Relaxed structures: CuAl with Pt on 1 of 10 Cu sites

The cell and atoms relaxed within their starting symmetry. The learned potential PET-MAD chose the sites of any additives.

The crystal (Al10Cu9Pt), relaxed in r2SCAN:
20
Lattice="6.3719 0.0259 -0.0197 2.6462 5.8012 -0.0218 2.6279 1.6946 7.5364" pbc="T T T"
Cu 8.937 5.814 -0.021
Cu 3.091 3.361 0.425
Al 4.015 1.015 0.581
Cu 7.092 4.435 0.959
Al 1.169 1.704 1.416
Al 5.174 3.329 1.866
Al 9.163 4.97 2.312
Cu 3.238 2.242 2.786
Al 6.295 5.668 3.152
Cu 7.289 3.356 3.322
Cu 7.682 0.883 3.757
Cu 4.384 4.194 4.102
Al 5.349 1.866 4.34
Cu 8.418 5.285 4.692
Al 2.483 2.551 5.185
Al 6.516 4.207 5.608
Al 10.465 5.78 6.087
Pt 4.595 3.058 6.538
Al 7.601 6.472 6.939
Cu 8.561 4.207 7.115
